Relaxed structures from a DFT study of these cases:
- an inhibitor layer of butylphosphonic acid (bound by BuPO3H2 → PC4H10O3* + ½ H2) on bare TiN(100)
- a full inhibitor layer of butylphosphonic acid (bound by BuPO3H2 → PC4H10O3* + ½ H2) on bare TiN(100)

They can include metastable forms and reference structures, such as a clean host or a free molecule. Learned potentials proposed many of the starting structures, and made any amorphous part.

A slab (C36H90N80O27P9Ti80), relaxed in r2SCAN+rVV10 with the first 80 atoms held:
322
Lattice="13.3585 0 0 0 13.3585 0 0 0 27.5" pbc="T T F"
N 0 0 6
N 6.679 0 6
Ti 4.676 0.668 6
Ti 11.355 0.668 6
N 2.672 1.336 6
N 9.351 1.336 6
Ti 0.668 2.004 6
Ti 7.347 2.004 6
N 5.343 2.672 6
N 12.023 2.672 6
Ti 3.34 3.34 6
Ti 10.019 3.34 6
N 1.336 4.008 6
N 8.015 4.008 6
Ti 6.011 4.676 6
Ti 12.691 4.676 6
N 4.008 5.343 6
N 10.687 5.343 6
Ti 2.004 6.011 6
Ti 8.683 6.011 6
N 0 6.679 6
N 6.679 6.679 6
Ti 4.676 7.347 6
Ti 11.355 7.347 6
N 2.672 8.015 6
N 9.351 8.015 6
Ti 0.668 8.683 6
Ti 7.347 8.683 6
N 5.343 9.351 6
N 12.023 9.351 6
Ti 3.34 10.019 6
Ti 10.019 10.019 6
N 1.336 10.687 6
N 8.015 10.687 6
Ti 6.011 11.355 6
Ti 12.691 11.355 6
N 4.008 12.023 6
N 10.687 12.023 6
Ti 2.004 12.691 6
Ti 8.683 12.691 6
Ti 0 0 8.112
Ti 6.679 0 8.112
N 4.676 0.668 8.112
N 11.355 0.668 8.112
Ti 2.672 1.336 8.112
Ti 9.351 1.336 8.112
N 0.668 2.004 8.112
N 7.347 2.004 8.112
Ti 5.343 2.672 8.112
Ti 12.023 2.672 8.112
N 3.34 3.34 8.112
N 10.019 3.34 8.112
Ti 1.336 4.008 8.112
Ti 8.015 4.008 8.112
N 6.011 4.676 8.112
N 12.691 4.676 8.112
Ti 4.008 5.343 8.112
Ti 10.687 5.343 8.112
N 2.004 6.011 8.112
N 8.683 6.011 8.112
Ti 0 6.679 8.112
Ti 6.679 6.679 8.112
N 4.676 7.347 8.112
N 11.355 7.347 8.112
Ti 2.672 8.015 8.112
Ti 9.351 8.015 8.112
N 0.668 8.683 8.112
N 7.347 8.683 8.112
Ti 5.343 9.351 8.112
Ti 12.023 9.351 8.112
N 3.34 10.019 8.112
N 10.019 10.019 8.112
Ti 1.336 10.687 8.112
Ti 8.015 10.687 8.112
N 6.011 11.355 8.112
N 12.691 11.355 8.112
Ti 4.008 12.023 8.112
Ti 10.687 12.023 8.112
N 2.004 12.691 8.112
N 8.683 12.691 8.112
Ti 4.676 0.674 10.235
Ti 11.354 0.662 10.226
Ti 0.667 2.008 10.232
Ti 7.352 2.005 10.226
Ti 3.337 3.335 10.226
Ti 10.019 3.34 10.224
N 8.012 4.004 10.25
Ti 5.999 4.658 10.223
Ti 12.685 4.672 10.225
N 10.689 5.344 10.247
Ti 1.995 6.015 10.238
Ti 8.694 5.985 10.212
N 6.679 6.68 10.233
Ti 4.656 7.35 10.217
Ti 11.376 7.346 10.221
N 9.351 8.015 10.234
Ti 0.679 8.683 10.226
Ti 7.334 8.712 10.216
N 12.028 9.353 10.25
Ti 3.35 10.023 10.238
Ti 10.026 10.037 10.214
Ti 6.014 11.353 10.224
Ti 12.694 11.36 10.228
Ti 2.008 12.689 10.226
Ti 8.678 12.686 10.23
N 0.003 0.002 10.259
N 6.679 0.001 10.259
N 2.671 1.335 10.26
N 9.351 1.334 10.261
N 5.343 2.668 10.257
N 12.021 2.669 10.26
N 1.334 4.01 10.258
N 4.001 5.343 10.25
N 0.003 6.679 10.259
N 2.671 8.018 10.261
N 5.341 9.351 10.254
N 1.341 10.687 10.259
N 8.018 10.69 10.26
N 4.012 12.026 10.263
N 10.688 12.027 10.256
Ti 6.683 6.679 12.21
Ti 9.346 8.012 12.21
N 11.359 0.649 12.288
N 4.669 0.688 12.312
N 0.656 2.021 12.308
N 7.353 1.992 12.293
N 3.342 3.329 12.296
N 10.007 3.353 12.296
N 6.002 4.7 12.306
N 12.689 4.661 12.288
Ti 3.997 5.342 12.34
Ti 10.667 5.345 12.348
N 1.994 6.03 12.325
N 8.674 6.027 12.332
N 4.69 7.326 12.287
N 11.333 7.367 12.3
N 0.677 8.668 12.29
N 7.36 8.667 12.339
Ti 12.03 9.36 12.34
N 3.346 10.034 12.326
N 10.027 9.992 12.279
N 6.024 11.335 12.287
N 12.687 11.371 12.304
N 2.014 12.676 12.29
N 8.676 12.703 12.304
Ti 6.69 0.001 12.38
Ti 13.356 0 12.363
Ti 2.677 1.342 12.383
Ti 9.346 1.341 12.371
Ti 5.35 2.681 12.362
Ti 12.023 2.671 12.386
Ti 1.326 4.016 12.358
Ti 8.019 4.022 12.371
Ti 13.352 6.684 12.384
Ti 2.684 8.019 12.368
Ti 5.367 9.342 12.378
Ti 1.35 10.687 12.377
Ti 8.01 10.667 12.402
Ti 4.012 12.025 12.371
Ti 10.687 12.019 12.384
O 2.478 1.227 14.364
O 9.533 1.418 14.449
O 11.825 2.532 14.362
O 7.869 3.94 14.356
O 3.805 5.212 14.413
O 10.806 5.394 14.404
O 13.076 6.598 14.371
O 5.267 9.168 14.376
O 12.241 9.472 14.423
O 1.179 10.565 14.364
O 8.222 10.715 14.402
O 10.508 11.863 14.355
O 6.518 13.249 14.358
O 0.194 0.092 14.453
O 5.564 2.826 14.456
O 1.491 4.134 14.454
O 2.945 8.103 14.478
O 4.225 12.139 14.464
H 11.521 8.38 15.123
P 1.296 0.831 15.233
P 10.645 2.136 15.236
P 6.644 3.64 15.196
H 5.144 5.154 15.159
P 11.822 6.26 15.16
P 4.065 8.833 15.242
P 13.35 10.178 15.224
P 9.308 11.436 15.194
P 5.334 12.881 15.236
H 8.881 0.167 15.31
H 4.956 1.632 15.298
H 0.822 2.916 15.307
H 10.158 4.213 15.317
P 2.566 4.87 15.255
H 2.264 6.989 15.291
H 3.642 10.938 15.296
H 12.921 12.264 15.315
O 11.084 7.582 15.58
O 6.004 5.001 15.666
O 4.786 0.839 15.891
O 0.724 2.127 15.911
O 10.099 3.43 15.934
O 2.025 6.198 15.876
O 3.503 10.14 15.896
O 12.785 11.467 15.912
O 8.76 12.73 15.9
H 10.073 9.436 16.141
H 0.641 8.151 16.234
H 11.296 0.126 16.277
H 4.817 6.867 16.33
H 6.036 10.907 16.313
H 1.991 12.204 16.299
H 7.391 1.766 16.356
H 3.199 2.89 16.383
H 12.481 4.407 16.444
C 11.16 1.148 16.637
C 0.506 9.169 16.609
C 9.814 10.409 16.56
C 1.838 13.23 16.644
C 7.167 2.789 16.681
C 3.059 3.928 16.696
C 12.283 5.456 16.689
C 4.643 7.892 16.656
C 5.866 11.931 16.656
H 2.825 0.277 16.879
H 12.147 1.534 16.901
H 8.126 3.238 16.948
H 5.635 8.309 16.87
H 1.5 9.548 16.862
H 10.735 10.852 16.946
H 6.848 12.346 16.89
H 4.045 4.316 16.968
H 13.239 5.898 16.983
H 7.88 9.771 17.281
H 10.268 5.268 17.464
H 9.227 0.884 17.586
H 5.243 2.408 17.61
H 1.123 3.683 17.641
H 11.991 8.752 17.609
H 2.774 7.561 17.688
C 8.795 10.221 17.681
H 3.989 11.568 17.677
H 13.311 12.891 17.657
C 11.258 5.571 17.816
C 12.966 9.184 17.846
C 10.24 1.176 17.86
C 6.231 2.779 17.888
C 2.126 4.023 17.905
C 3.78 7.919 17.916
C 4.974 11.98 17.896
C 0.95 13.264 17.889
H 11.172 6.619 18.119
H 8.515 11.194 18.097
H 0.833 0.94 18.23
H 2.037 5.071 18.214
H 12.786 10.219 18.157
H 4.825 13.023 18.196
H 10.181 2.196 18.253
H 6.1 3.802 18.259
H 9.678 8.383 18.343
H 3.678 8.951 18.27
H 10.882 12.593 18.514
H 6.946 0.885 18.587
H 4.504 6.03 18.637
H 1.725 11.405 18.631
H 2.812 2.161 18.724
H 11.839 3.694 18.676
H 0.464 7.392 18.67
H 5.811 10.181 18.715
C 9.366 9.337 18.784
C 10.747 0.234 18.947
C 6.795 1.893 18.993
C 11.644 4.719 19.017
C 4.378 7.051 19.018
C 0.242 8.415 18.999
C 5.596 11.203 19.05
C 1.549 12.421 19.009
C 2.646 3.19 19.069
H 1.21 8.868 19.241
H 10.277 9.805 19.175
H 11.742 0.559 19.27
H 7.791 2.254 19.273
H 5.386 7.41 19.256
H 6.568 11.646 19.298
H 2.534 12.819 19.271
H 3.628 3.567 19.374
H 12.59 5.085 19.435
H 7.489 8.581 19.569
H 9.63 4.305 19.694
C 8.395 9.078 19.927
H 8.83 13.138 19.853
H 4.923 1.414 19.978
H 0.722 2.783 19.983
H 11.773 7.883 20.042
H 13.057 11.918 20.024
C 9.817 0.146 20.148
C 10.566 4.708 20.091
H 2.526 6.636 20.067
H 3.758 10.69 20.083
C 5.908 1.816 20.227
C 12.728 8.374 20.245
C 1.699 3.187 20.26
C 3.525 7.028 20.279
C 4.723 11.157 20.295
C 0.673 12.357 20.251
H 8.092 10.011 20.41
H 10.36 5.719 20.453
H 9.677 1.126 20.612
H 1.54 4.201 20.636
H 12.51 9.383 20.605
H 5.758 2.805 20.668
H 3.403 8.034 20.688
H 8.844 8.438 20.69
H 4.525 12.163 20.676
H 0.496 13.356 20.66
H 10.212 12.828 20.909
H 6.349 1.173 20.992
H 10.857 4.099 20.95
H 1.138 11.754 21.035
H 2.091 2.585 21.083
H 3.971 6.403 21.055
H 13.217 7.831 21.057
H 5.202 10.586 21.094
